Relaxed structures from a DFT study of interstitial H at the metastable form of the coincidence interface of Si-terminated NiSi2(111) with N-terminated TiN(111)

They can include metastable forms and reference structures, such as a clean host or a free molecule. Learned potentials proposed many of the starting structures, and made any amorphous part.

A slab (HN48Ni36Si72Ti36), relaxed in r2SCAN with the first 45 atoms held:
193
Lattice="9.52 3.2978 0 -7.616 6.5957 0 0 0 37.06" pbc="T T F"
Ti 0.23 1.734 12.432
Ti 2.212 3.739 12.417
Ti -0.53 4.455 12.404
Ti -3.425 4.989 12.533
Ti -6.394 5.539 12.548
Ti -2.58 2.3 12.554
Ti 7.956 2.834 12.62
Ti 5.018 3.283 12.619
Ti 4.136 5.991 12.556
Ti 1.374 6.605 12.563
Ti -1.523 7.114 12.591
Ti -4.482 7.619 12.559
N 1.815 2.122 13.595
N -0.968 2.896 13.588
N 1.079 4.915 13.586
N 6.617 3.94 13.657
N -1.768 5.422 13.721
N 0.097 7.712 13.653
N -2.883 8.163 13.653
N 0.018 0.171 13.757
N -3.869 3.402 13.806
N 3.673 4.339 13.753
N -4.79 5.954 13.805
N 2.978 7.175 13.816
Si -5.063 4.414 14.689
Si 0.92 1.249 14.901
Si -1.271 4.122 14.89
Si 2.285 4.577 14.89
Si 6.45 4.294 15.331
Si 0.495 7.688 15.328
Si -3.096 7.839 15.33
Ni -3.22 3.271 15.869
Ni -4.995 6.576 15.873
Ni 2.54 6.683 15.871
Ni 0.652 3.313 16.087
Ni 8.339 3.252 16.106
Ni 4.474 3.402 16.109
Ni -1.339 6.583 16.13
Si -1.232 2.18 16.622
Si 2.574 2.246 16.631
Si 0.606 5.511 16.635
Si 6.363 2.216 16.683
Si -3.17 5.428 16.709
Si 4.391 5.565 16.71
Si 2.633 8.836 16.715
N 0.004 0.007 6.516
N 4.776 1.659 6.526
N 1.918 2.203 6.501
N -0.951 2.756 6.5
N -3.806 3.308 6.519
N 6.666 3.853 6.528
N 3.822 4.407 6.516
N 0.964 4.965 6.5
N -1.897 5.513 6.512
N -4.75 6.053 6.518
N 2.866 7.161 6.52
N 0.007 7.715 6.527
Ti 1.592 0.561 7.322
Ti -1.262 1.108 7.331
Ti 3.501 2.76 7.33
Ti 0.643 3.309 7.298
Ti -2.212 3.861 7.318
Ti -5.069 4.408 7.335
Ti 5.408 4.957 7.342
Ti 2.549 5.505 7.322
Ti -0.311 6.059 7.326
Ti -3.167 6.612 7.337
Ti 1.592 8.252 7.342
Ti 6.355 2.21 7.362
N 0.315 1.654 8.839
N 2.24 3.851 8.838
N -0.624 4.419 8.835
N -2.549 2.211 8.867
N 7.933 2.768 8.886
N 5.084 3.298 8.885
N -3.481 4.96 8.879
N -6.343 5.509 8.883
N 4.133 6.053 8.883
N 1.288 6.622 8.866
N -1.567 7.162 8.881
N -4.426 7.69 8.865
Ti 0.003 0.01 10.014
Ti 1.914 2.192 9.978
Ti -0.959 2.765 9.973
Ti -3.813 3.312 10.035
Ti 3.82 4.407 10.013
Ti 0.976 4.97 9.973
Ti -1.896 5.514 9.998
Ti -4.751 6.046 10.036
Ti 2.873 7.166 10.043
Ti 6.653 3.863 10.066
Ti 0.024 7.722 10.061
Ti -2.845 8.239 10.06
N 1.581 0.55 11.249
N 0.642 3.308 11.178
N -2.216 3.877 11.238
N 2.562 5.499 11.249
N 6.355 2.213 11.345
N 3.509 2.708 11.268
N -5.07 4.407 11.297
N 8.212 4.426 11.269
N 5.385 4.945 11.3
N -0.27 6.092 11.259
N -3.146 6.6 11.29
N 1.592 8.277 11.301
Si -3.191 3.296 18.176
Si -5.029 6.578 18.18
Si 2.566 6.65 18.181
Si 0.657 3.31 18.301
Si 8.32 3.32 18.313
Si 4.428 3.359 18.317
Si -1.274 6.561 18.33
Ni -1.287 2.227 19.033
Ni 2.569 2.163 19.033
Ni 6.361 2.216 19.015
Ni 0.689 5.539 19.027
Ni -3.176 5.461 19.078
Ni 4.438 5.552 19.086
Ni 2.594 8.817 19.081
Si 0.644 1.125 19.803
Si -1.232 4.415 19.792
Si 2.553 4.393 19.785
Si 6.349 4.419 19.798
Si -3.15 7.679 19.801
Si 0.665 7.722 19.797
Si -5.068 4.419 19.857
Si -1.257 2.218 21.366
Si 2.569 2.188 21.363
Si 6.36 2.21 21.357
Si -3.168 5.486 21.381
Si 0.673 5.519 21.353
Si 4.458 5.535 21.39
Si 2.558 8.815 21.386
Ni 0.646 1.125 22.148
Ni -1.224 4.425 22.122
Ni 2.565 4.39 22.109
Ni 6.365 4.407 22.135
Ni -3.143 7.678 22.133
Ni 0.641 7.711 22.129
Ni -5.084 4.433 22.19
Si -3.153 3.329 22.87
Si 0.662 3.318 22.931
Si 4.464 3.284 22.893
Si 8.272 3.303 22.916
Si -1.244 6.607 22.949
Si 2.538 6.596 22.905
Si -5.061 6.629 22.961
Si 0.66 1.117 24.512
Si -5.087 4.449 24.504
Si -1.231 4.422 24.477
Si 2.565 4.384 24.462
Si 6.384 4.406 24.471
Si -3.139 7.688 24.485
Si 0.646 7.692 24.481
Ni -3.169 3.354 25.138
Ni 4.483 3.277 25.181
Ni 8.284 3.281 25.228
Ni 2.53 6.582 25.197
Ni 0.676 3.32 25.255
Ni -5.052 6.649 25.298
Ni -1.241 6.597 25.279
Si -1.275 2.224 25.915
Si 4.47 5.496 25.914
Si 2.576 8.787 26.047
Si 2.574 2.243 26.11
Si -3.164 5.524 26.089
Si 0.651 5.484 26.118
Si -1.231 8.802 26.065
Si 4.519 3.288 27.548
Si -3.196 3.37 27.509
Si 2.561 6.549 27.565
Si 0.621 3.243 27.706
Si 8.367 3.285 27.676
Si -1.23 6.586 27.68
Si -5.112 6.702 27.778
Ni -1.408 2.25 28.091
Ni 4.499 5.46 28.114
Ni 6.406 2.222 28.342
Ni 2.651 8.638 28.297
Ni 2.657 2.336 28.401
Ni -3.155 5.507 28.382
Ni 0.672 5.468 28.423
Ni 0.543 1.098 28.898
Si -3.096 7.707 29.069
Si -1.264 4.318 29.186
Si 2.639 4.553 29.242
Si 4.531 7.574 29.167
Si 0.666 7.681 29.167
Si 6.332 4.43 29.293
H 2.618 2.959 29.857
Si -1.144 2.042 30.393
Si 1.804 9.445 30.369
Si 4.468 5.551 30.525

A slab (N48Ni36Si72Ti36), relaxed in r2SCAN with the first 45 atoms held:
192
Lattice="9.52 3.2978 0 -7.616 6.5957 0 0 0 37.06" pbc="T T F"
Ti 0.23 1.734 12.432
Ti 2.212 3.739 12.417
Ti -0.53 4.455 12.404
Ti -3.425 4.989 12.533
Ti -6.394 5.539 12.548
Ti -2.58 2.3 12.554
Ti 7.956 2.834 12.62
Ti 5.018 3.283 12.619
Ti 4.136 5.991 12.556
Ti 1.374 6.605 12.563
Ti -1.523 7.114 12.591
Ti -4.482 7.619 12.559
N 1.815 2.122 13.595
N -0.968 2.896 13.588
N 1.079 4.915 13.586
N 6.617 3.94 13.657
N -1.768 5.422 13.721
N 0.097 7.712 13.653
N -2.883 8.163 13.653
N 0.018 0.171 13.757
N -3.869 3.402 13.806
N 3.673 4.339 13.753
N -4.79 5.954 13.805
N 2.978 7.175 13.816
Si -5.063 4.414 14.689
Si 0.92 1.249 14.901
Si -1.271 4.122 14.89
Si 2.285 4.577 14.89
Si 6.45 4.294 15.331
Si 0.495 7.688 15.328
Si -3.096 7.839 15.33
Ni -3.22 3.271 15.869
Ni -4.995 6.576 15.873
Ni 2.54 6.683 15.871
Ni 0.652 3.313 16.087
Ni 8.339 3.252 16.106
Ni 4.474 3.402 16.109
Ni -1.339 6.583 16.13
Si -1.232 2.18 16.622
Si 2.574 2.246 16.631
Si 0.606 5.511 16.635
Si 6.363 2.216 16.683
Si -3.17 5.428 16.709
Si 4.391 5.565 16.71
Si 2.633 8.836 16.715
N 0.004 0.008 6.516
N 4.776 1.66 6.526
N 1.918 2.204 6.501
N -0.951 2.757 6.5
N -3.806 3.309 6.519
N 6.666 3.854 6.528
N 3.822 4.408 6.516
N 0.964 4.967 6.5
N -1.897 5.514 6.512
N -4.75 6.054 6.518
N 2.866 7.162 6.52
N 0.007 7.716 6.527
Ti 1.592 0.562 7.322
Ti -1.262 1.109 7.33
Ti 3.501 2.761 7.33
Ti 0.643 3.31 7.297
Ti -2.212 3.862 7.318
Ti -5.069 4.41 7.335
Ti 5.408 4.958 7.342
Ti 2.549 5.506 7.322
Ti -0.311 6.06 7.326
Ti -3.167 6.613 7.337
Ti 1.592 8.253 7.342
Ti 6.355 2.211 7.362
N 0.315 1.655 8.839
N 2.24 3.852 8.838
N -0.625 4.42 8.835
N -2.549 2.211 8.867
N 7.932 2.769 8.886
N 5.084 3.298 8.885
N -3.481 4.961 8.879
N -6.343 5.509 8.883
N 4.134 6.053 8.883
N 1.288 6.623 8.866
N -1.567 7.162 8.881
N -4.426 7.69 8.865
Ti 0.003 0.01 10.014
Ti 1.914 2.192 9.978
Ti -0.959 2.765 9.973
Ti -3.813 3.313 10.035
Ti 3.82 4.407 10.013
Ti 0.976 4.97 9.973
Ti -1.896 5.514 9.998
Ti -4.752 6.047 10.036
Ti 2.873 7.166 10.043
Ti 6.653 3.864 10.066
Ti 0.024 7.722 10.061
Ti -2.845 8.24 10.06
N 1.581 0.55 11.249
N 0.642 3.308 11.178
N -2.216 3.877 11.238
N 2.562 5.499 11.249
N 6.355 2.214 11.345
N 3.509 2.709 11.268
N -5.07 4.408 11.297
N 8.212 4.427 11.269
N 5.385 4.946 11.3
N -0.27 6.093 11.259
N -3.146 6.6 11.29
N 1.592 8.277 11.3
Si -3.191 3.296 18.177
Si -5.03 6.579 18.181
Si 2.567 6.65 18.181
Si 0.658 3.312 18.3
Si 8.321 3.32 18.313
Si 4.428 3.357 18.317
Si -1.274 6.561 18.33
Ni -1.286 2.228 19.032
Ni 2.568 2.164 19.034
Ni 6.362 2.216 19.016
Ni 0.69 5.54 19.029
Ni -3.178 5.461 19.077
Ni 4.438 5.549 19.084
Ni 2.594 8.817 19.082
Si 0.644 1.125 19.803
Si -1.232 4.416 19.789
Si 2.553 4.394 19.788
Si 6.351 4.42 19.797
Si -3.15 7.68 19.8
Si 0.665 7.722 19.8
Si -5.068 4.415 19.852
Si -1.254 2.219 21.364
Si 2.568 2.189 21.365
Si 6.361 2.209 21.358
Si -3.171 5.485 21.38
Si 0.672 5.519 21.356
Si 4.459 5.529 21.388
Si 2.558 8.813 21.387
Ni 0.647 1.126 22.149
Ni -1.227 4.426 22.116
Ni 2.564 4.39 22.116
Ni 6.37 4.408 22.132
Ni -3.144 7.678 22.129
Ni 0.641 7.711 22.134
Ni -5.086 4.422 22.18
Si -3.152 3.329 22.868
Si 0.657 3.32 22.93
Si 4.469 3.286 22.889
Si 8.274 3.303 22.919
Si -5.061 6.62 22.948
Si -1.245 6.607 22.949
Si 2.537 6.595 22.915
Si 0.662 1.117 24.515
Si -5.09 4.434 24.497
Si -1.231 4.427 24.477
Si 2.562 4.385 24.472
Si 6.39 4.408 24.47
Si -3.147 7.69 24.483
Si 0.642 7.69 24.491
Ni -3.164 3.357 25.132
Ni 4.489 3.281 25.171
Ni 8.289 3.28 25.228
Ni 2.524 6.581 25.213
Ni 0.669 3.322 25.252
Ni -5.055 6.628 25.271
Ni -1.252 6.601 25.276
Si -1.275 2.224 25.92
Si 4.475 5.499 25.905
Si 2.576 2.231 26.066
Si -3.171 5.525 26.095
Si 0.639 5.488 26.122
Si -1.233 8.804 26.065
Si 2.578 8.783 26.061
Si -3.185 3.38 27.507
Si 4.51 3.29 27.559
Si 2.559 6.528 27.606
Si 8.368 3.282 27.668
Si -1.25 6.602 27.685
Si 0.633 3.248 27.752
Si -5.107 6.681 27.759
Ni -1.408 2.246 28.099
Ni 4.523 5.478 28.095
Ni 6.406 2.229 28.338
Ni 2.645 2.301 28.307
Ni 2.652 8.634 28.318
Ni -3.155 5.509 28.39
Ni 0.649 5.483 28.414
Ni 0.547 1.107 28.898
Si -3.143 7.747 29.08
Si -1.269 4.325 29.186
Si 2.653 4.454 29.169
Si 4.536 7.56 29.183
Si 0.653 7.678 29.166
Si 6.326 4.42 29.302
Si -1.155 2.044 30.401
Si 1.753 9.478 30.353
Si 4.438 5.493 30.501
